Relaxed surfaces of CdBe3Se4 (P21)

Miller indices refer to the conventional cell with roughly a = 15.1 Å, b = 6.2 Å, c = 6.5 Å, beta = 90.1°. A slab's termination, or an adsorbate's site, needn't be the most stable one. Unless it was free, the lattice is the bulk crystal's, which may come from another functional.

A (100) slab (12 Be, 4 Cd and 16 Se atoms), relaxed in r2SCAN:
32
Lattice="6.2348 0 0 0 6.5826 0 0 0 27.7202" pbc="T T F"
Se 2.702 3.843 7.248
Se 5.321 6.427 7.174
Cd 0.198 4.173 7.627
Be 3.35 5.83 7.711
Se 2.192 0.675 8.86
Be 6.161 0.559 9.094
Be 3.089 2.725 9.134
Se 5.33 2.616 9.41
Cd 3.067 6.023 11.039
Se 5.695 5.96 11
Se 2.208 3.534 11.065
Be 6.187 3.715 11.154
Be 6.173 0.538 12.892
Be 3.035 2.719 12.983
Se 5.342 2.669 12.973
Se 2.181 0.655 13.177
Se 5.299 5.906 14.544
Be 6.153 3.843 14.738
Se 2.224 3.893 14.747
Be 3.056 6.023 14.828
Be 3.07 2.847 16.567
Cd 6.184 0.538 16.681
Se 2.578 0.602 16.72
Se 5.326 3.027 16.655
Se 2.213 3.945 18.31
Be 6.207 3.836 18.587
Be 3.044 6.003 18.627
Se 5.31 5.887 18.86
Be 0.232 0.731 20.009
Cd 3.315 2.388 20.093
Se 2.203 0.134 20.546
Se 5.819 2.718 20.472

A (100) slab (12 Be, 4 Cd and 16 Se atoms), relaxed in r2SCAN:
32
Lattice="6.2348 0 0 0 6.5826 0 0 0 28.2687" pbc="T T F"
Se 5.304 5.939 7.04
Se 2.218 3.906 7.403
Be 0.129 4.262 7.822
Be 3.332 5.7 7.871
Cd 6.197 0.514 9.216
Be 3.06 2.874 9.194
Se 5.332 3.005 9.265
Se 2.597 0.603 9.352
Se 2.218 3.925 10.986
Be 6.207 3.848 11.155
Be 3.094 5.968 11.252
Se 5.339 5.882 11.449
Se 5.688 2.585 12.903
Cd 3.072 2.68 13.122
Se 2.216 0.2 13.151
Be 6.218 0.444 13.155
Cd 6.19 3.86 15.147
Be 3.101 6.096 15.113
Se 5.334 6.341 15.117
Se 2.57 3.955 15.366
Se 2.221 0.659 16.82
Be 6.211 0.573 17.016
Be 3.09 2.693 17.114
Se 5.335 2.616 17.283
Se 5.714 5.937 18.917
Se 2.214 3.535 19.004
Be 6.178 3.666 19.074
Cd 3.079 6.027 19.053
Be 0.215 0.84 20.397
Be 3.246 2.278 20.446
Se 5.336 2.634 20.866
Se 2.186 0.601 21.229

A (40-3) slab (72 Be, 24 Cd and 96 Se atoms), relaxed in r2SCAN:
192
Lattice="6.2348 0 0 0 52.7769 0 0 0 24.5023" pbc="T T F"
Se 2.17 0.834 7.031
Se 5.277 2.733 7.025
Se 5.291 48.581 7.141
Se 2.164 46.672 7.152
Se 5.336 9.299 7.383
Se 2.678 33.083 7.389
Se 5.802 36.216 7.389
Se 2.203 7.132 7.533
Se 2.219 13.888 7.491
Se 5.339 15.912 7.463
Se 2.211 20.643 7.506
Se 2.188 26.596 7.454
Se 5.273 42.659 7.536
Se 5.824 29.213 7.553
Se 2.71 39.931 7.576
Be 0.166 1.07 7.735
Se 5.313 22.723 7.654
Be 3.295 2.487 7.794
Be 3.283 48.35 7.833
Be 3.261 8.977 7.886
Be 0.127 14.088 7.921
Be 3.247 15.721 7.896
Cd 0.264 33.786 7.935
Cd 3.386 35.512 7.911
Cd 0.23 40.43 7.94
Be 0.177 46.926 7.902
Be 0.136 7.543 8.003
Be 0.121 20.877 7.963
Cd 3.318 28.842 7.962
Be 3.233 22.404 8.145
Be 0.245 27.231 8.106
Be 3.357 41.904 8.1
Se 2.213 10.56 8.944
Se 2.208 17.334 8.914
Se 5.32 19.245 8.942
Se 5.331 12.494 8.979
Be 6.19 10.409 9.114
Be 3.079 12.631 9.103
Be 6.196 17.172 9.073
Be 3.072 19.412 9.144
Cd 3.02 52.343 9.15
Cd 6.182 3.818 9.22
Cd 6.134 49.89 9.241
Be 3.037 6.079 9.308
Se 5.661 52.524 9.301
Se 2.575 3.833 9.385
Se 5.302 6.283 9.398
Be 6.118 23.767 9.437
Be 2.999 25.84 9.372
Cd 3.047 45.607 9.371
Se 2.545 49.727 9.356
Se 5.344 25.892 9.463
Be 6.208 30.165 9.529
Be 3.089 32.421 9.468
Be 6.2 36.895 9.467
Se 2.178 43.118 9.47
Be 6.125 43.38 9.456
Se 5.688 45.63 9.53
Se 2.21 23.72 9.554
Be 3.083 39.075 9.607
Se 5.338 32.255 9.724
Se 2.219 37.007 9.717
Se 2.214 30.374 9.788
Se 5.341 38.949 9.784
Se 2.553 13.479 11.137
Cd 3.044 16.076 11.106
Se 5.67 16.32 11.103
Se 2.198 27.029 11.127
Se 2.205 33.715 11.138
Se 5.318 35.609 11.122
Se 2.191 6.92 11.193
Cd 3.063 9.415 11.206
Se 5.701 9.436 11.165
Cd 6.159 13.72 11.195
Se 2.579 20.337 11.209
Cd 6.183 20.371 11.205
Se 5.317 28.972 11.23
Be 6.191 0.644 11.312
Be 6.176 7.188 11.255
Be 3.053 22.564 11.321
Se 5.299 22.851 11.315
Be 6.177 26.914 11.322
Se 5.337 42.315 11.329
Se 2.205 0.748 11.398
Be 3.067 2.813 11.38
Be 3.07 29.076 11.398
Be 6.193 33.558 11.356
Be 3.073 35.781 11.379
Be 3.027 42.264 11.373
Be 3.079 48.905 11.396
Se 5.323 2.706 11.479
Se 2.229 40.135 11.451
Be 6.154 40.186 11.46
Be 6.195 46.699 11.46
Se 5.325 48.772 11.531
Se 2.207 46.853 11.586
Se 5.324 52.149 12.917
Be 3.037 6.038 13.042
Se 2.205 43.519 13.023
Se 2.207 50.229 12.972
Be 3.078 52.302 13.042
Be 6.144 3.961 13.129
Se 5.347 6.09 13.051
Be 6.19 10.444 13.124
Be 3.076 12.667 13.146
Be 6.187 17.149 13.104
Be 6.185 43.411 13.123
Se 5.322 45.477 13.104
Be 6.197 50.097 13.106
Se 2.22 3.909 13.174
Be 3.06 19.31 13.181
Se 2.182 23.374 13.187
Be 6.171 23.66 13.181
Be 3.058 39.037 13.247
Be 3.073 45.58 13.191
Se 2.199 17.253 13.272
Cd 3.066 25.853 13.298
Se 5.696 25.888 13.294
Cd 3.041 32.505 13.307
Se 2.584 36.788 13.338
Cd 6.181 36.81 13.296
Se 5.308 39.305 13.31
Se 2.201 10.616 13.381
Se 5.322 12.51 13.364
Se 5.315 19.196 13.376
Se 2.553 29.905 13.4
Cd 6.162 30.149 13.396
Se 5.671 32.745 13.366
Se 2.224 7.276 14.718
Se 5.332 15.85 14.714
Se 5.336 9.218 14.786
Se 2.221 13.97 14.778
Be 6.2 7.149 14.895
Se 5.327 22.505 14.948
Se 2.571 0.595 14.972
Be 3.007 2.845 15.047
Se 5.295 3.106 15.033
Be 3.083 9.33 15.035
Be 6.206 13.803 15.035
Be 3.09 16.06 14.973
Se 2.227 20.333 15.039
Cd 6.165 0.617 15.131
Be 6.116 20.385 15.13
Be 3 22.457 15.065
Se 2.185 39.942 15.105
Se 5.692 42.392 15.118
Se 5.662 49.274 15.147
Be 6.154 40.145 15.194
Se 2.543 46.478 15.201
Cd 3.065 42.407 15.282
Cd 3.016 49.112 15.261
Be 6.189 26.813 15.359
Be 3.079 29.052 15.429
Be 6.196 33.594 15.4
Be 3.072 35.815 15.388
Cd 6.137 46.659 15.353
Se 2.214 33.731 15.523
Se 2.203 26.98 15.56
Se 5.326 28.89 15.588
Se 5.331 35.665 15.559
Be 0.24 4.32 16.402
Be 3.362 18.994 16.397
Be 0.116 23.821 16.357
Cd 0.201 17.382 16.54
Be 3.239 25.348 16.539
Be 3.253 38.682 16.5
Cd 3.347 5.795 16.563
Cd 0.269 10.712 16.591
Cd 3.381 12.438 16.567
Be 0.129 30.504 16.606
Be 3.244 32.136 16.581
Be 0.143 37.247 16.616
Be 3.294 52.076 16.601
Be 0.177 43.738 16.709
Be 0.165 50.652 16.669
Se 2.195 23.501 16.849
Be 3.284 45.154 16.767
Se 5.828 6.293 16.926
Se 2.707 17.012 16.95
Se 2.156 3.566 16.967
Se 5.306 19.628 17.049
Se 5.328 25.582 16.996
Se 2.221 30.312 17.039
Se 5.337 32.337 17.011
Se 5.321 39.092 16.969
Se 2.684 10.008 17.114
Se 5.795 13.141 17.113
Se 2.218 36.926 17.12
Se 2.174 50.42 17.361
Se 5.282 52.329 17.35
Se 2.16 43.491 17.478
Se 5.287 45.391 17.471

A (10-1) slab (24 Be, 8 Cd and 32 Se atoms), relaxed in r2SCAN with the first 25 atoms held:
64
Lattice="6.2348 0 0 0 16.6097 0 0 0 25.8382" pbc="T T F"
Be 3.101 6.333 10.812
Se 5.346 6.635 10.833
Se 2.624 4.127 11.123
Cd 0 4.173 11.082
Se 5.711 0.106 11.564
Cd 3.092 16.478 11.573
Se 2.594 13.904 11.849
Cd 6.209 14.141 11.839
Cd 3.117 9.836 12.33
Se 5.741 9.882 12.29
Se 2.229 7.375 12.58
Be 6.218 7.677 12.601
Be 3.11 3.378 13.237
Be 6.234 1.229 13.421
Se 5.36 3.283 13.399
Se 2.24 1.352 13.567
Be 3.123 13.312 13.924
Be 0.001 11.117 14.131
Se 5.356 13.186 14.133
Se 2.235 11.305 14.331
Be 3.079 6.712 14.546
Se 5.384 6.775 14.533
Se 2.267 4.634 14.927
Be 6.196 4.696 14.914
Se 5.352 0.104 15.129
Se 5.374 5.985 7.224
Se 2.256 3.913 7.407
Be 3.307 5.735 7.746
Be 0.165 4.206 7.816
Se 5.373 15.903 7.957
Se 2.256 13.888 8.168
Be 3.279 15.751 8.396
Se 5.397 9.381 8.507
Be 0.163 14.134 8.576
Be 6.103 7.33 8.841
Se 2.252 7.265 8.905
Se 5.358 2.737 9.022
Be 3.353 9.161 9.023
Be 3.111 2.928 9.208
Se 2.242 0.845 9.251
Be 6.228 0.704 9.437
Se 5.369 12.668 9.8
Be 3.118 12.834 9.914
Se 2.25 10.753 9.972
Be 6.223 10.597 10.147
Be 3.118 0.352 15.38
Se 2.254 14.83 15.377
Be 0 14.685 15.642
Se 5.371 10.086 15.912
Se 2.26 8.151 16.048
Be 3.113 10.229 16.131
Be 0.001 8.043 16.243
Cd 0.274 1.701 16.812
Be 3.026 3.687 16.917
Se 5.34 4.026 16.904
Se 2.759 1.487 17.243
Cd 3.406 13.497 17.322
Cd 0.298 11.785 17.529
Se 5.822 14.256 17.784
Cd 3.384 6.883 18.043
Be 0.303 5.408 18.092
Se 2.713 11.138 18.121
Se 5.865 7.422 18.359
Se 2.21 4.72 18.729

A (101) slab (24 Be, 8 Cd and 32 Se atoms), relaxed in r2SCAN with the first 25 atoms held:
64
Lattice="6.2348 0 0 0 16.6264 0 0 0 25.9827" pbc="T T F"
Se 5.352 7.375 10.869
Be 3.119 7.65 10.87
Cd 0 9.838 11.174
Se 2.624 9.836 11.235
Se 5.384 14.134 11.649
Be 3.079 14.1 11.703
Se 2.242 16.172 11.715
Be 6.227 16.225 11.895
Se 2.238 6.228 12.374
Be 3.123 4.164 12.517
Be 0.006 6.294 12.608
Se 5.356 4.23 12.752
Be 3.11 10.86 13.231
Se 5.36 10.912 13.411
Be 6.196 12.985 13.423
Se 2.267 12.951 13.477
Se 5.741 0.622 13.89
Cd 3.117 0.62 13.952
Be 0.001 2.809 14.255
Se 2.235 3.083 14.257
Se 5.711 7.397 14.463
Cd 3.092 7.241 14.643
Be 6.234 9.519 14.921
Se 2.24 9.709 14.931
Se 5.346 13.96 15.253
Se 5.36 8.25 7.26
Se 2.245 10.403 7.489
Be 3.298 8.566 7.757
Se 5.88 14.591 7.816
Be 0.165 10.006 7.906
Se 2.232 0.578 8.11
Se 5.853 4.711 8.154
Cd 3.382 14.914 8.273
Be 0.3 16.448 8.644
Be 6.15 6.818 8.796
Cd 3.42 4.754 8.882
Se 2.219 7.058 8.879
Se 5.34 11.368 9.209
Be 3.084 11.131 9.419
Be 0.013 13.376 9.646
Se 2.259 13.147 9.86
Be 3.075 0.931 10.128
Se 5.362 0.813 10.193
Cd 6.198 3.354 10.368
Se 2.577 3.055 10.663
Be 3.113 13.668 15.504
Be 6.199 15.964 15.706
Se 2.218 15.705 15.919
Se 5.361 3.42 16.236
Be 3.093 3.542 16.307
Cd 6.2 5.898 16.643
Se 2.599 5.712 16.767
Se 5.345 10.026 16.93
Be 3.061 10.319 16.948
Cd 0.294 12.339 16.888
Be 3.28 0.437 17.223
Se 2.771 12.481 17.349
Be 0.173 1.901 17.367
Se 5.364 0.059 17.639
Se 2.246 2.203 17.868
Be 3.384 7.195 18.162
Be 0.172 8.636 18.213
Se 2.256 8.979 18.56
Se 5.37 6.914 18.916

A (201) slab (36 Be, 12 Cd and 48 Se atoms), relaxed in r2SCAN:
96
Lattice="6.2348 0 0 0 20.1671 0 0 0 29.7846" pbc="T T F"
Se 2.2 18.631 7.042
Se 5.84 16.047 7.606
Be 0.292 18.056 7.79
Cd 3.344 16.524 7.941
Se 2.729 1.711 8.436
Se 2.219 12.048 8.564
Cd 0.249 1.603 8.844
Be 3.007 19.715 8.814
Se 5.334 9.928 8.93
Se 5.316 19.463 8.954
Be 0.138 11.797 9.07
Se 2.214 5.149 9.239
Be 3.264 10.364 9.352
Be 6.213 15.491 9.73
Be 3.011 3.231 10.024
Se 5.307 13.454 9.951
Se 2.225 15.348 10.008
Be 0.281 5.174 10.066
Be 3.048 13.299 10.209
Se 5.306 3.375 10.326
Be 6.193 9.117 10.81
Se 2.21 18.813 10.768
Se 2.218 9.24 10.877
Se 5.669 6.922 10.994
Be 6.194 18.888 10.966
Cd 3.036 6.719 11.13
Se 5.356 16.835 11.396
Be 3.042 16.835 11.454
Se 2.197 2.739 12.086
Be 6.202 2.479 12.219
Se 2.581 12.601 12.332
Cd 6.187 12.593 12.296
Se 5.7 0.296 12.542
Cd 3.075 0.32 12.588
Se 5.319 10.127 12.637
Be 3.081 10.389 12.611
Be 6.158 16.272 13.433
Cd 6.166 6.077 13.466
Se 2.228 16.248 13.485
Se 2.555 5.981 13.658
Be 3.064 3.811 13.844
Se 5.311 3.625 13.908
Be 3.067 14.177 13.909
Se 5.315 14.298 14.078
Se 2.195 9.509 14.458
Be 6.194 9.651 14.637
Be 6.183 19.787 14.666
Se 5.31 17.753 14.872
Se 2.192 19.631 14.913
Be 3.076 7.566 15.148
Be 3.066 17.597 15.118
Se 5.313 7.708 15.327
Se 2.197 2.918 15.706
Be 6.185 3.039 15.876
Be 6.181 13.406 15.94
Se 2.193 13.591 15.877
Se 5.673 11.236 16.126
Se 5.346 0.969 16.299
Cd 3.048 11.14 16.318
Be 3.041 0.944 16.352
Se 2.202 7.09 17.148
Be 6.199 6.827 17.174
Se 2.583 16.921 17.242
Cd 6.192 16.897 17.196
Cd 3.07 4.623 17.489
Se 5.698 4.616 17.452
Be 3.084 14.737 17.566
Se 5.314 14.477 17.699
Be 6.159 0.382 18.331
Se 2.239 0.381 18.388
Cd 6.153 10.498 18.654
Se 2.552 10.295 18.791
Be 3.076 18.496 18.819
Se 5.335 7.976 18.908
Be 3.075 8.099 18.975
Se 5.328 18.57 19.017
Se 2.188 13.841 19.459
Be 6.165 3.918 19.575
Be 3.398 12.042 19.719
Se 5.343 1.868 19.777
Se 2.189 3.762 19.834
Be 6.128 13.985 19.761
Be 3.096 1.726 20.054
Be 0.147 6.853 20.432
Se 5.332 12.067 20.546
Be 3.256 5.42 20.714
Se 2.199 17.921 20.831
Se 2.216 7.288 20.854
Cd 3.367 15.614 20.941
Be 6.124 17.668 20.97
Se 5.337 5.169 21.22
Se 5.847 15.505 21.349
Cd 0.227 0.693 21.843
Be 3.409 19.328 21.994
Se 2.722 1.169 22.179
Se 5.318 18.752 22.742

A (20-1) slab (36 Be, 12 Cd and 48 Se atoms), relaxed in r2SCAN with the first 35 atoms held:
96
Lattice="6.2348 0 0 0 20.1394 0 0 0 28.5798" pbc="T T F"
Cd 3.117 8.287 11.415
Be 3.119 18.422 11.41
Se 2.594 12.311 12.177
Cd 6.209 12.541 12.239
Se 2.267 2.545 12.33
Be 6.196 2.609 12.337
Be 3.079 4.642 12.59
Se 5.384 4.706 12.597
Cd 3.092 14.849 12.687
Se 5.711 15.079 12.749
Be 0.001 8.968 13.517
Se 2.624 19.047 13.537
Cd 0 19.103 13.512
Se 2.235 9.087 13.765
Be 3.101 1.105 13.902
Se 5.346 1.387 14.013
Be 3.123 11.123 13.979
Se 5.356 10.941 14.14
Se 2.242 5.536 14.46
Be 6.227 5.397 14.586
Se 5.357 7.428 14.88
Be 6.234 15.593 14.859
Se 2.24 15.666 15.034
Be 3.117 7.502 15.055
Be 3.11 17.697 15.328
Se 5.36 17.558 15.454
Se 2.238 12.153 15.774
Se 2.229 1.568 15.901
Be 0.006 11.971 15.935
Be 6.218 1.85 16.012
Se 5.352 14.007 16.149
Cd 3.117 3.991 16.402
Se 5.741 4.047 16.378
Be 3.119 14.126 16.397
Se 2.594 8.015 17.165
Se 2.743 16.567 6.98
Se 2.263 6.767 7.405
Cd 0.347 17.167 7.649
Se 5.841 19.641 7.595
Se 5.386 8.93 7.666
Be 0.205 7.096 7.925
Cd 3.426 18.841 7.979
Be 3.309 8.516 8.102
Se 2.784 3.138 8.454
Se 2.282 13.379 8.621
Cd 0.309 3.303 8.881
Be 3.06 5.307 8.92
Be 3.077 15.432 8.87
Se 5.346 5.591 9.031
Be 0.226 13.45 9.067
Se 5.373 15.324 9.112
Se 2.265 9.874 9.44
Be 0.011 9.684 9.573
Se 5.375 11.752 9.848
Be 0.009 19.882 9.765
Be 3.117 11.89 10.01
Se 2.26 19.973 10.028
Be 3.113 1.909 10.292
Se 5.36 1.678 10.491
Se 2.249 16.448 10.768
Se 2.238 5.855 10.94
Be 6.227 6.135 11.045
Be 0.011 16.296 10.965
Se 5.363 18.326 11.144
Se 5.749 8.344 11.396
Cd 6.199 8.245 17.217
Se 2.268 18.383 17.317
Be 6.191 18.459 17.304
Be 3.089 0.344 17.557
Se 5.392 0.42 17.581
Cd 3.081 10.55 17.67
Se 5.711 10.784 17.753
Se 2.623 14.748 18.492
Be 6.231 4.615 18.559
Cd 6.206 14.701 18.584
Se 2.248 4.782 18.788
Be 3.125 6.833 19.017
Be 3.075 16.971 18.952
Se 5.36 17.204 18.979
Se 5.368 6.629 19.146
Se 2.265 1.25 19.449
Be 3.357 3.105 19.541
Be 6.19 1.181 19.596
Be 3.427 13.187 19.812
Be 6.16 11.313 19.921
Se 5.408 3.196 20.025
Se 2.236 11.386 20.101
Be 0.166 8.01 20.464
Be 0.296 18.17 20.536
Se 5.383 13.272 20.579
Se 2.262 7.741 20.844
Be 3.3 9.608 20.789
Se 2.216 17.33 20.961
Cd 3.44 19.573 20.952
Se 5.383 9.713 21.255
Se 5.902 20.016 21.405

A (10-1) slab (48 Be, 16 Cd and 64 Se atoms), relaxed in r2SCAN:
128
Lattice="6.2348 0 0 0 33.2193 0 0 0 26.7597" pbc="T T F"
Se 5.797 19.483 6.934
Se 2.661 16.351 7.302
Cd 3.404 18.81 7.551
Cd 0.254 17.139 7.767
Se 5.847 29.039 7.902
Se 5.819 12.474 7.959
Se 2.192 26.419 8.145
Se 2.186 9.87 8.191
Cd 3.313 12.163 8.42
Cd 3.357 28.692 8.351
Be 0.25 27.142 8.71
Be 0.241 10.577 8.759
Se 5.312 6.023 8.881
Be 6.118 20.5 8.894
Se 5.322 22.581 8.85
Se 2.209 3.944 8.987
Se 2.188 20.545 9.129
Be 0.118 4.223 9.411
Be 3.231 5.773 9.402
Be 3.08 15.924 9.439
Be 3.283 22.389 9.388
Se 5.36 32.417 9.482
Se 5.33 15.786 9.702
Be 6.149 30.338 9.711
Be 6.204 13.683 9.79
Se 2.209 30.5 9.909
Be 3.303 32.369 9.947
Se 2.209 13.927 10.025
Be 3.003 25.915 10.144
Be 2.997 9.351 10.187
Se 5.348 25.968 10.214
Se 5.343 9.411 10.271
Be 6.117 7.295 10.512
Be 6.113 23.838 10.483
Se 5.323 2.707 10.57
Se 2.21 7.265 10.627
Se 2.212 23.829 10.619
Se 5.301 19.32 10.683
Se 2.214 0.821 10.789
Be 3.076 2.921 10.758
Be 6.195 0.637 10.942
Se 2.191 17.416 10.93
Be 3.061 19.485 10.935
Be 6.177 17.299 11.145
Se 5.313 29.292 11.545
Se 5.312 12.704 11.628
Se 2.198 27.333 11.713
Be 3.07 29.39 11.684
Se 2.196 10.758 11.775
Be 3.065 12.827 11.787
Be 6.173 27.262 11.897
Be 6.174 10.669 11.981
Be 3.054 6.341 12.526
Se 5.302 6.616 12.489
Be 3.057 22.944 12.541
Se 5.298 23.224 12.485
Se 2.578 4.109 12.691
Cd 6.177 4.129 12.671
Cd 6.175 20.758 12.711
Se 2.568 20.727 12.772
Se 5.666 0.113 13.083
Cd 3.045 33.086 13.133
Cd 3.027 16.445 13.23
Se 5.65 16.709 13.23
Se 2.533 30.52 13.53
Cd 6.144 30.784 13.529
Cd 6.163 14.143 13.627
Se 2.549 13.896 13.676
Cd 3.058 26.47 14.049
Se 5.686 26.501 13.988
Cd 3.059 9.88 14.089
Se 5.695 9.901 14.069
Be 6.171 7.668 14.234
Be 6.175 24.285 14.219
Se 2.185 7.393 14.271
Se 2.181 24.005 14.275
Be 3.057 3.34 14.778
Be 3.056 19.967 14.863
Be 6.183 1.182 14.972
Se 5.314 3.251 14.985
Se 5.315 19.896 15.047
Se 2.195 1.306 15.132
Be 6.188 17.839 15.076
Se 2.196 17.937 15.215
Be 3.06 29.929 15.615
Be 3.078 13.372 15.817
Be 6.178 27.744 15.824
Se 5.308 29.813 15.829
Be 6.194 11.088 16.001
Se 5.331 13.188 15.971
Se 5.327 6.744 16.133
Se 5.329 23.4 16.141
Se 2.183 27.909 16.077
Be 3 6.715 16.248
Se 2.206 11.303 16.189
Be 2.996 23.391 16.276
Se 2.226 4.599 16.489
Se 2.231 21.261 16.545
Be 6.115 4.658 16.573
Be 6.12 21.314 16.616
Se 5.327 0.082 16.734
Be 0.186 14.86 16.812
Se 5.326 16.729 16.851
Be 3.086 0.326 16.97
Be 3.031 16.891 17.049
Se 2.213 31.442 17.057
Be 3.235 9.787 17.349
Se 2.242 14.812 17.277
Be 6.197 31.304 17.321
Be 0.114 8.236 17.357
Be 0.166 24.839 17.372
Se 5.306 26.684 17.631
Se 5.327 10.065 17.772
Se 2.195 7.987 17.878
Se 2.205 24.648 17.91
Be 3 26.728 17.866
Be 3.358 3.433 18.001
Be 3.367 20.086 18.049
Cd 0.196 1.846 18.34
Cd 0.239 18.536 18.409
Se 5.303 4.14 18.569
Se 5.31 20.81 18.614
Se 2.701 1.536 18.801
Se 2.73 18.189 18.857
Cd 3.371 30.09 18.993
Cd 0.287 28.419 19.208
Se 5.778 30.877 19.457
Se 2.679 27.745 19.826
